Relaxed surfaces of AgCd2AlTe4 (I-42m)

Miller indices refer to the conventional cell with roughly a = 6.5 Å, c = 12.8 Å. A slab's termination, or an adsorbate's site, needn't be the most stable one. Unless it was free, the lattice is the bulk crystal's, which may come from another functional.

A (001) slab with Cd2Te4 beyond the crystal's formula (AgAlCd4Te8), relaxed in r2SCAN+rVV10:
14
Lattice="6.4305 0 0 0 6.4305 0 0 0 23.9817" pbc="T T F"
Te 5.441 0.989 7.242
Te 0.989 5.441 7.242
Cd 3.215 0 8.828
Cd 0 3.215 8.828
Te 1.698 1.698 10.51
Te 4.732 4.732 10.51
Ag 0 0 11.991
Al 3.215 3.215 11.991
Te 4.732 1.698 13.472
Te 1.698 4.732 13.472
Cd 3.215 0 15.154
Cd 0 3.215 15.154
Te 0.989 0.989 16.74
Te 5.441 5.441 16.74

A (001) slab with Cd2Te4 beyond the crystal's formula (Ag4Al4Cd10Te20), relaxed in r2SCAN+rVV10:
38
Lattice="6.4305 0 0 0 12.8609 0 0 0 30.2446" pbc="T T F"
Te 0.951 1 7.36
Te 5.475 11.832 7.351
Cd 3.218 12.85 8.801
Cd 0.374 2.688 9.571
Cd 6.055 10.177 9.582
Te 1.851 4.854 10.285
Te 4.572 8.019 10.309
Te 4.548 1.615 10.688
Te 1.891 11.232 10.697
Ag 0.003 6.429 11.71
Al 3.1 3.386 12.031
Ag 0.006 12.856 12.01
Al 3.331 9.477 12.069
Te 4.792 4.833 13.406
Te 1.607 8.04 13.427
Te 1.63 1.755 13.49
Te 4.832 11.1 13.515
Cd 3.288 0.053 15.019
Cd 3.141 6.376 15.086
Cd 6.357 3.269 15.159
Cd 0.073 9.592 15.226
Te 1.617 11.407 16.73
Te 4.823 1.605 16.818
Te 1.577 4.813 16.838
Te 4.845 7.891 16.754
Al 0.116 0.169 18.175
Al 6.315 6.26 18.214
Ag 3.221 9.65 18.234
Ag 3.218 3.216 18.534
Te 5.107 11.275 19.548
Te 1.333 8.031 19.556
Te 1.357 1.627 19.936
Te 5.066 4.792 19.959
Cd 3.589 6.958 20.673
Cd 2.84 12.33 20.662
Cd 0.003 9.656 21.444
Te 4.166 8.646 22.884
Te 2.26 10.674 22.894

A (001) slab with Cd4Te10 beyond the crystal's formula (Ag2Al2Cd8Te18), relaxed in r2SCAN+rVV10:
30
Lattice="6.4305 0 0 0 12.8609 0 0 0 29.8698" pbc="T T F"
Te 0.106 6.426 8.695
Te 5.497 11.92 10.15
Te 1.138 0.94 10.15
Te 4.954 4.756 10.191
Te 1.68 8.103 10.19
Cd 3.318 0 11.804
Cd 0.163 3.056 11.799
Cd 3.318 6.431 11.765
Cd 0.039 9.804 11.798
Te 1.755 4.744 13.417
Te 4.882 8.115 13.419
Te 4.81 1.689 13.501
Te 1.826 11.168 13.498
Ag 0.108 0 14.935
Al 3.319 3.28 14.935
Ag 0.106 6.43 14.935
Al 3.319 9.581 14.935
Te 1.826 1.693 16.371
Te 4.81 11.172 16.368
Te 4.882 4.746 16.451
Te 1.755 8.117 16.453
Cd 3.318 0 18.065
Cd 0.039 3.057 18.072
Cd 3.318 6.43 18.105
Cd 0.163 9.805 18.07
Te 5.497 0.94 19.72
Te 1.68 4.758 19.679
Te 4.954 8.105 19.679
Te 1.138 11.921 19.719
Te 0.106 6.435 21.175

A (001) slab with Ag2Cd2Te4 beyond the crystal's formula (Ag6Al4Cd10Te20), relaxed in r2SCAN+rVV10:
40
Lattice="6.4305 0 0 0 12.8609 0 0 0 33.1886" pbc="T T F"
Te 1.829 1.924 8.677
Te 4.604 10.965 8.671
Ag 6.426 0.019 8.804
Cd 3.207 0.005 10.136
Cd 0.571 2.854 10.919
Cd 5.855 10.015 10.909
Te 1.701 5.195 11.881
Te 4.729 7.674 11.87
Te 4.844 1.517 12.107
Te 1.588 11.342 12.101
Ag 3.108 3.361 13.377
Al 6.428 6.439 13.409
Ag 3.326 9.5 13.38
Al 0.002 12.857 13.553
Te 1.56 1.594 14.948
Te 4.909 4.87 14.924
Te 1.51 8.008 14.929
Te 4.883 11.256 14.955
Cd 3.218 6.445 16.517
Cd 6.426 3.229 16.628
Cd 3.211 12.847 16.56
Cd 0.002 9.631 16.671
Te 4.775 1.622 18.241
Te 1.668 4.82 18.234
Te 4.726 8.068 18.259
Te 1.694 11.206 18.265
Al 3.217 3.219 19.636
Ag 0.111 6.576 19.809
Al 3.213 9.637 19.779
Ag 6.323 12.715 19.812
Te 1.629 1.698 21.081
Te 4.804 4.734 21.087
Te 1.514 8.402 21.318
Te 4.916 10.881 21.307
Cd 3.787 0.361 22.269
Cd 2.64 6.061 22.28
Cd 6.422 3.21 23.053
Ag 3.21 3.196 24.385
Te 5.044 1.292 24.511
Te 1.388 5.111 24.517

A (001) slab with Ag4Cd4Te10 beyond the crystal's formula (Ag6Al2Cd8Te18), relaxed in r2SCAN+rVV10:
34
Lattice="6.4305 0 0 0 12.8609 0 0 0 29.8698" pbc="T T F"
Te 0.52 6.194 8.86
Ag 2.311 4.156 9.475
Te 1.624 1.58 9.83
Te 5.185 11.556 9.822
Ag 3.323 9.71 9.906
Te 4.945 4.746 10.212
Te 1.521 7.972 10.749
Cd 3.394 0.149 11.447
Cd 0.202 2.879 11.789
Cd 6.135 10.078 11.911
Cd 3.524 6.38 12.054
Te 1.894 11.256 13.302
Te 1.781 4.637 13.43
Te 4.847 1.55 13.479
Te 4.948 8.184 13.63
Ag 0.286 0 14.935
Al 3.295 3.108 14.92
Ag 0.308 6.43 14.935
Al 3.295 9.753 14.95
Te 4.948 4.677 16.24
Te 1.781 8.224 16.44
Te 4.847 11.311 16.391
Te 1.894 1.605 16.568
Cd 3.524 6.48 17.815
Cd 6.135 2.783 17.958
Cd 0.202 9.982 18.081
Cd 3.394 12.711 18.423
Te 1.521 4.889 19.121
Te 4.945 8.115 19.658
Te 5.185 1.305 20.047
Ag 3.323 3.151 19.963
Te 1.624 11.281 20.04
Ag 2.311 8.705 20.395
Te 0.52 6.667 21.009

A (102) slab with H added as an adsorbate (Ag4Al4Cd8HTe16), relaxed in r2SCAN+rVV10 with the first 16 atoms held:
33
Lattice="6.4305 0 0 0 17.9527 0 0 0 21.3624" pbc="T T F"
Te 4.89 8.934 5.658
Te 4.692 13.535 5.716
Te 4.599 17.744 5.884
Te 5.035 4.371 5.967
Ag 3.656 6.71 6.651
Cd 3.598 11.103 6.671
Al 3.547 15.546 6.722
Cd 3.519 2.262 6.806
Cd 6.143 8.734 8.104
Ag 6.189 13.258 8.056
Cd 6.334 17.831 8.101
Al 6.253 4.438 8.242
Te 1.455 6.493 8.31
Te 1.536 15.515 8.326
Te 1.349 2.24 8.494
Te 1.487 11.061 8.477
Te 4.73 4.302 10.391
Te 4.548 13.208 10.395
Te 4.625 8.904 10.52
Te 4.821 17.799 10.502
Al 3.031 11.02 10.627
Cd 2.954 6.586 10.748
Ag 3.076 2.017 10.765
Cd 3.052 15.637 10.808
Cd 0.285 13.245 12.125
Cd 0.426 4.189 12.215
Ag 0.375 8.696 12.15
Al 6.256 17.807 12.747
Te 1.75 11.007 12.868
Te 1.57 1.81 13.049
Te 1.397 15.639 13.018
Te 1.628 6.496 13.155
H 5.181 17.752 13.908
